Relaxed structures from a DFT study of V on Mo's site at the 1/2⟨111⟩ screw dislocation in Mo (Im-3m)

They can include metastable forms and reference structures, such as a clean host or a free molecule. Learned potentials proposed many of the starting structures, and made any amorphous part.

The defect in the dipole's cell (Mo692V), relaxed in PBEsol with the first 510 atoms held:
693
Lattice="26.8772 -24.396 1.3538 26.8772 24.396 -1.3538 0 0 8.1315" pbc="T T T"
Mo 27.551 21.079 -1.038
Mo 37.763 12.198 -0.619
Mo 18.612 9.994 -0.378
Mo 33.944 9.976 -0.445
Mo 33.944 14.419 -0.445
Mo 18.619 5.584 -0.28
Mo 22.465 7.778 -0.258
Mo 30.125 7.75 -0.296
Mo 26.304 9.98 -0.275
Mo 22.466 12.197 -0.3
Mo 30.128 12.197 -0.337
Mo 26.304 14.414 -0.275
Mo 22.464 16.616 -0.258
Mo 30.125 16.645 -0.294
Mo 30.104 3.303 -0.164
Mo 26.291 5.543 -0.197
Mo 26.291 18.851 -0.195
Mo 30.104 21.093 -0.162
Mo 18.591 1.157 -0.052
Mo 9.552 3.385 -0.087
Mo 22.445 3.35 -0.132
Mo 26.25 1.105 -0.048
Mo 26.25 23.29 -0.046
Mo 9.573 7.785 0.066
Mo 18.54 -3.298 0.217
Mo 14.756 -1.093 0.219
Mo 40.31 7.77 0.152
Mo 13.46 5.582 0.335
Mo 13.452 9.99 0.295
Mo 36.489 9.981 0.348
Mo 36.489 14.414 0.348
Mo 4.481 -1.073 0.375
Mo 50.574 -1.123 0.409
Mo 14.707 -5.544 0.492
Mo 8.275 1.167 0.533
Mo 17.328 7.789 0.514
Mo 32.672 7.75 0.537
Mo 32.672 12.197 0.495
Mo 32.671 16.646 0.538
Mo 4.43 3.369 0.609
Mo 21.183 9.991 0.593
Mo 28.854 9.975 0.601
Mo 25.027 12.197 0.622
Mo 21.183 14.403 0.593
Mo 28.854 14.42 0.602
Mo 10.887 -7.77 0.749
Mo 13.476 1.164 0.683
Mo 17.332 3.379 0.684
Mo 28.844 5.531 0.683
Mo 46.68 5.524 0.719
Mo 21.181 5.573 0.682
Mo 25.023 7.767 0.661
Mo 25.022 16.627 0.661
Mo 28.843 18.864 0.685
Mo 10.882 -3.336 0.824
Mo 28.804 1.088 0.845
Mo 24.998 3.333 0.777
Mo 8.274 5.585 0.841
Mo 24.997 21.062 0.779
Mo 24.946 -1.106 0.948
Mo 21.143 1.14 0.86
Mo 42.856 7.758 0.922
Mo 7.066 -5.528 0.996
Mo 17.288 -1.068 1.019
Mo 24.905 -18.852 1.096
Mo 24.905 -5.544 1.097
Mo 21.092 -3.304 1.065
Mo 12.16 3.405 1.129
Mo 12.16 7.783 1.13
Mo 39.037 9.986 1.128
Mo 32.578 -18.811 1.182
Mo 21.071 -16.646 1.194
Mo 28.732 -16.617 1.158
Mo 24.893 -14.415 1.175
Mo 21.069 -12.198 1.237
Mo 28.731 -12.198 1.2
Mo 24.893 -9.98 1.175
Mo 21.071 -7.75 1.196
Mo 28.732 -7.779 1.159
Mo 7.031 -1.067 1.238
Mo 17.253 -14.42 1.345
Mo 32.585 -14.402 1.279
Mo 17.252 -9.977 1.346
Mo 17.254 -5.528 1.26
Mo 35.217 7.758 1.334
Mo 16.033 9.992 1.327
Mo 35.216 12.198 1.302
Mo 35.217 16.638 1.335
Mo 13.438 -3.337 1.432
Mo 3.176 1.141 1.397
Mo 49.269 1.088 1.41
Mo 16.046 5.584 1.418
Mo 31.4 9.973 1.448
Mo 31.4 14.422 1.449
Mo 13.434 -12.198 1.52
Mo 13.433 -7.771 1.506
Mo 31.394 5.524 1.536
Mo 19.9 7.787 1.502
Mo 23.747 9.985 1.53
Mo 19.897 12.197 1.456
Mo 27.58 12.197 1.513
Mo 23.747 14.409 1.53
Mo 31.394 18.871 1.538
Mo 10.846 1.166 1.581
Mo 6.988 3.379 1.576
Mo 19.891 3.368 1.649
Mo 23.737 5.558 1.61
Mo 27.576 7.757 1.552
Mo 27.576 16.637 1.553
Mo 23.736 18.836 1.611
Mo 16.045 1.166 1.726
Mo 27.551 3.316 1.671
Mo 27.551 21.079 1.672
Mo 27.5 -23.273 1.845
Mo 9.613 -5.544 1.763
Mo 27.5 -1.123 1.845
Mo 23.697 1.122 1.766
Mo 23.645 -21.079 1.938
Mo 23.645 -3.317 1.94
Mo 19.838 -1.074 1.882
Mo 10.861 5.582 1.923
Mo 41.585 9.981 1.909
Mo 27.46 -18.837 2
Mo 27.46 -5.559 2.001
Mo 5.78 -3.297 2.04
Mo 9.564 -1.092 2.039
Mo 23.621 -16.638 2.058
Mo 31.297 -16.608 2.109
Mo 27.449 -14.409 2.081
Mo 23.616 -12.198 2.098
Mo 27.449 -9.986 2.081
Mo 23.62 -7.758 2.059
Mo 19.802 -5.525 2.075
Mo 15.989 -3.308 2.129
Mo 37.763 7.77 2.105
Mo 37.763 12.198 2.091
Mo 19.796 -14.423 2.162
Mo 31.3 -12.198 2.155
Mo 19.796 -9.974 2.163
Mo 1.927 -1.089 2.201
Mo 14.747 7.785 2.193
Mo 35.164 -14.403 2.285
Mo 15.981 -12.198 2.309
Mo 15.98 -7.759 2.277
Mo 51.823 1.105 2.303
Mo 5.729 1.157 2.31
Mo 14.768 3.384 2.347
Mo 18.612 9.994 2.332
Mo 33.944 9.976 2.265
Mo 33.944 14.419 2.266
Mo 47.969 3.303 2.419
Mo 18.619 5.584 2.431
Mo 30.125 7.75 2.415
Mo 26.304 9.98 2.436
Mo 22.466 12.197 2.411
Mo 30.128 12.197 2.373
Mo 26.304 14.414 2.436
Mo 30.125 16.645 2.417
Mo 12.16 -9.986 2.483
Mo 12.16 -5.555 2.483
Mo 12.159 -1.109 2.486
Mo 30.104 3.303 2.546
Mo 26.291 5.543 2.514
Mo 22.465 7.778 2.452
Mo 22.464 16.616 2.452
Mo 26.291 18.851 2.515
Mo 30.104 21.093 2.549
Mo 9.552 3.385 2.624
Mo 22.445 3.35 2.579
Mo 26.25 1.105 2.663
Mo 18.591 1.157 2.659
Mo 26.25 23.29 2.665
Mo 26.199 -21.062 2.832
Mo 8.331 -3.307 2.838
Mo 26.198 -3.333 2.834
Mo 22.392 -1.089 2.766
Mo 9.573 7.785 2.777
Mo 22.353 -18.865 2.926
Mo 30.016 -18.822 2.929
Mo 26.174 -16.628 2.949
Mo 26.174 -7.768 2.95
Mo 22.352 -5.531 2.928
Mo 18.54 -3.298 2.928
Mo 14.756 -1.093 2.93
Mo 40.31 7.77 2.862
Mo 22.342 -14.42 3.009
Mo 30.013 -14.404 3.018
Mo 26.17 -12.198 2.989
Mo 22.342 -9.975 3.01
Mo 30.013 -9.992 3.018
Mo 13.46 5.582 3.046
Mo 13.452 9.99 3.005
Mo 18.525 -16.647 3.072
Mo 33.869 -16.606 3.099
Mo 18.525 -12.198 3.116
Mo 18.525 -7.75 3.074
Mo 4.481 -1.073 3.086
Mo 50.574 -1.123 3.12
Mo 36.489 9.981 3.058
Mo 36.489 14.414 3.059
Mo 14.707 -5.544 3.203
Mo 8.275 1.167 3.243
Mo 17.328 7.789 3.224
Mo 32.672 7.75 3.247
Mo 32.672 12.197 3.205
Mo 32.671 16.646 3.249
Mo 37.745 -14.406 3.317
Mo 14.708 -9.982 3.263
Mo 4.43 3.369 3.32
Mo 21.183 9.991 3.303
Mo 28.854 9.975 3.312
Mo 25.027 12.197 3.332
Mo 21.183 14.403 3.303
Mo 28.854 14.42 3.313
Mo 13.476 1.164 3.394
Mo 17.332 3.379 3.394
Mo 28.844 5.531 3.393
Mo 46.68 5.524 3.429
Mo 21.181 5.573 3.393
Mo 25.023 7.767 3.371
Mo 25.022 16.627 3.372
Mo 28.844 18.864 3.396
Mo 10.887 -7.77 3.459
Mo 10.882 -3.336 3.535
Mo 24.998 3.333 3.488
Mo 24.997 21.062 3.489
Mo 21.143 1.14 3.571
Mo 28.804 1.088 3.556
Mo 8.274 5.585 3.552
Mo 42.856 7.758 3.633
Mo 28.753 -21.045 3.743
Mo 7.066 -5.528 3.707
Mo 17.288 -1.068 3.73
Mo 24.946 -1.106 3.658
Mo 24.905 -18.852 3.806
Mo 24.905 -5.544 3.808
Mo 21.092 -3.304 3.775
Mo 12.16 3.405 3.839
Mo 12.16 7.783 3.84
Mo 39.037 9.986 3.839
Mo 32.578 -18.811 3.893
Mo 21.071 -16.646 3.905
Mo 28.732 -16.617 3.869
Mo 24.893 -14.415 3.885
Mo 21.069 -12.198 3.948
Mo 28.731 -12.198 3.911
Mo 24.893 -9.98 3.886
Mo 21.071 -7.75 3.906
Mo 28.732 -7.779 3.869
Mo 7.031 -1.067 3.949
Mo 32.585 -14.402 3.989
Mo 17.254 -5.528 3.97
Mo 35.217 7.758 4.045
Mo 16.033 9.992 4.037
Mo 35.216 12.198 4.013
Mo 35.217 16.638 4.045
Mo 17.253 -14.42 4.055
Mo 17.253 -9.977 4.056
Mo 13.438 -3.337 4.143
Mo 3.176 1.141 4.108
Mo 49.269 1.088 4.12
Mo 16.046 5.584 4.129
Mo 13.434 -12.198 4.23
Mo 13.433 -7.771 4.217
Mo 31.394 5.524 4.246
Mo 19.9 7.787 4.213
Mo 23.747 9.985 4.24
Mo 31.4 9.973 4.158
Mo 19.897 12.197 4.166
Mo 27.58 12.197 4.223
Mo 23.747 14.409 4.24
Mo 31.4 14.422 4.159
Mo 31.394 18.871 4.248
Mo 10.846 1.166 4.292
Mo 6.988 3.379 4.286
Mo 23.737 5.558 4.321
Mo 27.576 7.757 4.262
Mo 27.576 16.637 4.264
Mo 23.736 18.836 4.321
Mo 16.045 1.166 4.437
Mo 27.551 3.316 4.381
Mo 19.891 3.368 4.359
Mo 27.551 21.079 4.383
Mo 9.613 -5.544 4.473
Mo 23.697 1.122 4.476
Mo 27.5 -23.273 4.556
Mo 23.645 -21.079 4.649
Mo 19.838 -1.074 4.593
Mo 27.5 -1.123 4.556
Mo 10.861 5.582 4.634
Mo 41.585 9.981 4.619
Mo 27.46 -18.837 4.71
Mo 27.46 -5.559 4.711
Mo 23.645 -3.317 4.651
Mo 9.564 -1.092 4.749
Mo 23.621 -16.638 4.768
Mo 31.297 -16.608 4.82
Mo 27.449 -14.409 4.792
Mo 23.616 -12.198 4.809
Mo 27.449 -9.986 4.792
Mo 23.62 -7.758 4.77
Mo 19.802 -5.525 4.785
Mo 5.78 -3.298 4.751
Mo 15.989 -3.308 4.839
Mo 37.763 7.77 4.815
Mo 37.763 12.198 4.802
Mo 19.796 -14.423 4.873
Mo 31.3 -12.198 4.865
Mo 19.796 -9.974 4.874
Mo 1.927 -1.089 4.911
Mo 14.747 7.785 4.903
Mo 35.164 -14.403 4.996
Mo 15.981 -12.198 5.019
Mo 15.98 -7.759 4.987
Mo 51.823 1.105 5.013
Mo 5.729 1.157 5.021
Mo 18.612 9.994 5.043
Mo 33.944 9.976 4.976
Mo 33.944 14.419 4.976
Mo 47.969 3.303 5.129
Mo 14.768 3.384 5.058
Mo 18.619 5.584 5.141
Mo 30.125 7.75 5.125
Mo 26.304 9.98 5.146
Mo 22.466 12.197 5.121
Mo 30.128 12.197 5.084
Mo 26.304 14.414 5.146
Mo 30.125 16.645 5.127
Mo 12.16 -9.986 5.193
Mo 12.16 -5.555 5.193
Mo 12.159 -1.109 5.196
Mo 26.291 5.543 5.224
Mo 22.465 7.778 5.163
Mo 22.464 16.616 5.163
Mo 26.291 18.851 5.226
Mo 30.104 3.303 5.257
Mo 9.552 3.385 5.334
Mo 22.445 3.35 5.289
Mo 30.104 21.093 5.259
Mo 26.25 1.105 5.373
Mo 18.591 1.157 5.369
Mo 26.25 23.29 5.375
Mo 26.199 -21.062 5.543
Mo 8.331 -3.307 5.549
Mo 26.198 -3.333 5.544
Mo 22.392 -1.089 5.476
Mo 9.573 7.785 5.487
Mo 22.353 -18.865 5.636
Mo 30.016 -18.822 5.64
Mo 22.352 -5.531 5.639
Mo 18.54 -3.298 5.638
Mo 14.756 -1.093 5.64
Mo 40.31 7.77 5.573
Mo 26.174 -16.628 5.66
Mo 22.342 -14.42 5.719
Mo 30.013 -14.404 5.729
Mo 26.17 -12.198 5.7
Mo 22.342 -9.975 5.72
Mo 30.013 -9.992 5.729
Mo 26.174 -7.768 5.661
Mo 13.452 9.99 5.716
Mo 18.525 -16.647 5.783
Mo 33.869 -16.606 5.809
Mo 18.525 -12.198 5.827
Mo 18.525 -7.75 5.785
Mo 4.481 -1.073 5.796
Mo 50.574 -1.123 5.83
Mo 13.46 5.582 5.756
Mo 36.489 9.981 5.769
Mo 36.489 14.414 5.769
Mo 14.707 -5.544 5.913
Mo 17.328 7.789 5.935
Mo 32.672 12.197 5.916
Mo 37.745 -14.406 6.027
Mo 14.708 -9.982 5.973
Mo 8.275 1.167 5.954
Mo 4.43 3.369 6.03
Mo 32.672 7.75 5.958
Mo 21.183 9.991 6.014
Mo 28.854 9.975 6.022
Mo 25.027 12.197 6.043
Mo 21.183 14.403 6.014
Mo 28.854 14.42 6.024
Mo 32.671 16.646 5.96
Mo 13.476 1.164 6.105
Mo 17.332 3.379 6.105
Mo 28.844 5.531 6.104
Mo 46.68 5.524 6.14
Mo 21.181 5.573 6.103
Mo 25.023 7.767 6.082
Mo 25.022 16.627 6.083
Mo 28.844 18.864 6.107
Mo 10.887 -7.77 6.17
Mo 10.882 -3.336 6.245
Mo 24.998 3.333 6.198
Mo 24.997 21.062 6.2
Mo 21.143 1.14 6.281
Mo 28.804 1.088 6.266
Mo 8.274 5.585 6.262
Mo 42.856 7.758 6.343
Mo 7.066 -5.528 6.417
Mo 17.288 -1.068 6.44
Mo 24.946 -1.106 6.369
Mo 28.753 -21.045 6.454
Mo 24.905 -18.852 6.517
Mo 24.905 -5.544 6.518
Mo 21.092 -3.304 6.486
Mo 39.037 9.986 6.549
Mo 32.578 -18.811 6.603
Mo 21.071 -16.646 6.615
Mo 28.732 -16.617 6.579
Mo 24.893 -14.415 6.596
Mo 28.731 -12.198 6.621
Mo 24.893 -9.98 6.596
Mo 21.071 -7.75 6.617
Mo 28.732 -7.779 6.58
Mo 12.16 3.405 6.55
Mo 12.16 7.783 6.551
Mo 32.585 -14.402 6.7
Mo 21.069 -12.198 6.658
Mo 17.254 -5.528 6.681
Mo 7.031 -1.067 6.659
Mo 16.033 9.992 6.748
Mo 35.216 12.198 6.724
Mo 17.253 -14.42 6.766
Mo 17.253 -9.977 6.767
Mo 3.176 1.141 6.819
Mo 49.269 1.088 6.83
Mo 16.046 5.584 6.839
Mo 35.217 7.758 6.756
Mo 35.217 16.638 6.756
Mo 13.434 -12.198 6.941
Mo 13.433 -7.771 6.927
Mo 13.438 -3.337 6.854
Mo 19.9 7.787 6.924
Mo 31.4 9.973 6.869
Mo 19.897 12.197 6.877
Mo 27.58 12.197 6.934
Mo 31.4 14.422 6.87
Mo 10.846 1.166 7.003
Mo 6.988 3.379 6.997
Mo 31.394 5.524 6.957
Mo 23.737 5.558 7.032
Mo 27.576 7.757 6.973
Mo 23.747 9.985 6.951
Mo 23.747 14.409 6.951
Mo 27.576 16.637 6.974
Mo 23.736 18.836 7.032
Mo 31.394 18.871 6.959
Mo 16.045 1.166 7.148
Mo 27.551 3.316 7.092
Mo 19.891 3.368 7.07
Mo 9.613 -5.544 7.184
Mo 23.697 1.122 7.187
Mo 27.5 -23.273 7.266
Mo 19.838 -1.074 7.304
Mo 27.5 -1.123 7.266
Mo 10.861 5.582 7.345
Mo 41.585 9.981 7.329
Mo 23.645 -21.079 7.359
Mo 27.46 -18.837 7.421
Mo 27.46 -5.559 7.421
Mo 23.645 -3.317 7.361
Mo 23.621 -16.638 7.479
Mo 31.297 -16.608 7.53
Mo 27.449 -14.409 7.502
Mo 23.616 -12.198 7.519
Mo 27.449 -9.986 7.502
Mo 23.62 -7.758 7.48
Mo 19.802 -5.525 7.496
Mo 5.78 -3.297 7.462
Mo 15.989 -3.308 7.55
Mo 9.564 -1.092 7.46
Mo 37.763 7.77 7.526
Mo 19.796 -14.423 7.583
Mo 31.3 -12.198 7.575
Mo 19.796 -9.974 7.584
Mo 1.927 -1.089 7.622
Mo 14.747 7.785 7.614
Mo 35.164 -14.403 7.705
Mo 15.981 -12.198 7.729
Mo 15.98 -7.759 7.698
Mo 51.823 1.105 7.724
Mo 5.729 1.157 7.732
Mo 47.969 3.303 7.84
Mo 14.768 3.384 7.769
Mo 12.16 -9.986 7.904
Mo 12.16 -5.555 7.904
Mo 12.159 -1.109 7.907
Mo 22.392 -1.089 8.187
Mo 26.199 -21.062 8.253
Mo 22.353 -18.865 8.346
Mo 22.352 -5.531 8.349
Mo 8.33 -3.307 8.26
Mo 26.198 -3.333 8.254
Mo 30.016 -18.822 8.35
Mo 26.174 -16.628 8.37
Mo 22.342 -14.42 8.429
Mo 30.013 -14.404 8.439
Mo 26.17 -12.198 8.41
Mo 22.342 -9.975 8.43
Mo 30.013 -9.992 8.439
Mo 26.174 -7.768 8.371
Mo 18.525 -16.647 8.493
Mo 33.869 -16.606 8.519
Mo 18.525 -12.198 8.537
Mo 18.525 -7.75 8.495
Mo 37.745 -14.406 8.737
Mo 14.708 -9.982 8.684
Mo 28.753 -21.045 9.164
Mo 14.741 12.199 -0.549
Mo 18.611 14.402 -0.378
Mo 44.13 5.526 -0.096
Mo 40.314 3.333 0.076
Mo 33.866 -3.379 0.217
Mo 37.747 -1.209 0.238
Mo 46.764 -3.369 0.292
Mo 42.916 -1.17 0.366
Mo 36.491 5.542 0.408
Mo 46.713 1.072 0.525
Mo 17.321 12.198 0.467
Mo 37.745 -9.987 0.605
Mo 37.748 -5.563 0.559
Mo 36.452 1.076 0.675
Mo 32.658 3.296 0.683
Mo 21.179 18.821 0.682
Mo 41.622 -7.782 0.836
Mo 42.865 3.304 0.773
Mo 28.753 -3.35 1.031
Mo 41.638 -3.388 0.984
Mo 32.608 -1.158 0.951
Mo 45.494 -5.585 1.073
Mo 39.039 1.101 1.124
Mo 39.036 5.554 1.128
Mo 32.58 -5.584 1.179
Mo 49.321 -3.351 1.222
Mo 32.586 -9.994 1.278
Mo 36.445 -3.385 1.254
Mo 45.466 -1.158 1.301
Mo 16.032 14.405 1.327
Mo 36.456 -12.196 1.45
Mo 36.453 -7.777 1.416
Mo 35.21 3.303 1.48
Mo 19.898 16.608 1.502
Mo 40.328 -9.988 1.648
Mo 41.631 1.09 1.577
Mo 45.416 3.296 1.57
Mo 40.333 -5.572 1.684
Mo 31.36 1.072 1.728
Mo 41.583 5.543 1.848
Mo 44.203 -7.789 1.867
Mo 35.157 -1.17 1.884
Mo 31.307 -3.369 1.962
Mo 44.204 -3.378 2.036
Mo 40.35 -1.175 2.013
Mo 31.298 -7.787 2.109
Mo 35.155 -5.58 2.19
Mo 48.02 -1.142 2.214
Mo 37.76 3.332 2.176
Mo 14.741 12.198 2.161
Mo 35.165 -9.991 2.284
Mo 18.611 14.401 2.332
Mo 44.164 1.066 2.373
Mo 33.944 5.526 2.351
Mo 39.037 -12.197 2.482
Mo 39.037 -7.778 2.481
Mo 39.033 -3.401 2.464
Mo 33.911 1.065 2.589
Mo 44.13 5.526 2.615
Mo 42.922 -5.584 2.773
Mo 30.054 -1.141 2.75
Mo 40.315 3.336 2.787
Mo 30.017 -5.574 2.928
Mo 33.868 -3.379 2.925
Mo 37.724 -1.165 2.935
Mo 46.766 -3.369 3.002
Mo 33.876 -12.197 3.143
Mo 33.871 -7.788 3.095
Mo 42.922 -1.167 3.079
Mo 36.49 5.543 3.118
Mo 46.714 1.072 3.236
Mo 17.321 12.198 3.178
Mo 37.746 -9.987 3.315
Mo 37.74 -5.574 3.274
Mo 36.442 1.091 3.387
Mo 32.657 3.296 3.393
Mo 21.179 18.821 3.393
Mo 41.622 -7.781 3.547
Mo 42.866 3.306 3.485
Mo 28.752 -3.35 3.742
Mo 41.64 -3.381 3.698
Mo 32.608 -1.158 3.662
Mo 45.492 -5.584 3.783
Mo 39.037 1.108 3.837
Mo 39.036 5.553 3.839
Mo 32.581 -5.583 3.89
Mo 49.321 -3.351 3.933
Mo 32.585 -9.994 3.989
Mo 36.434 -3.381 3.973
Mo 45.466 -1.159 4.011
Mo 16.032 14.405 4.037
Mo 36.452 -7.781 4.127
Mo 36.456 -12.197 4.161
Mo 35.208 3.306 4.191
Mo 19.899 16.608 4.212
Mo 41.632 1.09 4.287
Mo 45.417 3.296 4.281
Mo 40.328 -9.987 4.359
Mo 40.333 -5.575 4.399
Mo 31.359 1.073 4.438
Mo 44.202 -7.788 4.578
Mo 35.152 -1.166 4.592
Mo 41.583 5.543 4.559
Mo 31.307 -3.368 4.672
Mo 44.205 -3.379 4.748
Mo 40.347 -1.168 4.729
Mo 31.298 -7.787 4.819
Mo 35.151 -5.583 4.9
Mo 48.02 -1.142 4.925
Mo 37.759 3.336 4.889
Mo 14.741 12.199 4.872
Mo 35.165 -9.991 4.994
Mo 18.611 14.402 5.043
Mo 44.162 1.065 5.085
Mo 33.944 5.526 5.062
Mo 39.037 -12.197 5.193
Mo 39.037 -7.778 5.192
Mo 39.041 -3.401 5.211
Mo 33.91 1.066 5.3
Mo 44.13 5.526 5.326
Mo 42.918 -5.581 5.483
Mo 30.055 -1.141 5.461
Mo 40.314 3.332 5.5
Mo 30.017 -5.574 5.638
Mo 33.869 -3.378 5.637
Mo 37.721 -1.17 5.65
Mo 46.766 -3.369 5.712
Mo 33.871 -7.788 5.807
Mo 42.917 -1.171 5.788
Mo 36.49 5.543 5.829
Mo 33.876 -12.197 5.854
Mo 46.714 1.072 5.947
Mo 17.321 12.198 5.888
Mo 37.746 -9.988 6.026
Mo 37.741 -5.571 5.989
Mo 36.443 1.091 6.097
Mo 32.657 3.296 6.104
Mo 21.179 18.821 6.103
Mo 42.864 3.304 6.195
Mo 41.62 -7.778 6.258
Mo 41.628 -3.385 6.418
Mo 32.608 -1.158 6.373
Mo 45.493 -5.585 6.494
Mo 28.752 -3.35 6.453
Mo 39.035 1.102 6.549
Mo 39.036 5.554 6.55
Mo 32.58 -5.584 6.6
Mo 49.32 -3.351 6.643
Mo 32.586 -9.994 6.699
Mo 36.436 -3.388 6.688
Mo 45.466 -1.158 6.722
Mo 16.031 14.406 6.747
Mo 36.451 -7.781 6.838
Mo 36.456 -12.197 6.871
Mo 35.209 3.304 6.902
Mo 19.898 16.608 6.923
Mo 41.622 1.076 6.998
Mo 45.416 3.296 6.992
Mo 40.328 -9.987 7.069
Mo 40.324 -5.565 7.115
Mo 31.36 1.072 7.149
Mo 44.202 -7.788 7.288
Mo 35.157 -1.169 7.306
Mo 41.583 5.542 7.269
Mo 31.309 -3.369 7.382
Mo 40.325 -1.21 7.427
Mo 31.298 -7.787 7.529
Mo 44.207 -3.38 7.456
Mo 35.152 -5.583 7.611
Mo 48.02 -1.142 7.635
Mo 37.76 3.333 7.6
Mo 35.165 -9.99 7.705
Mo 44.161 1.064 7.794
Mo 33.944 5.526 7.772
Mo 39.037 -12.197 7.903
Mo 39.037 -7.779 7.903
V 39.037 -3.427 7.903
Mo 33.913 1.064 8.011
Mo 42.921 -5.584 8.193
Mo 30.055 -1.141 8.171
Mo 30.017 -5.574 8.349
Mo 33.871 -7.788 8.517
Mo 33.876 -12.197 8.565
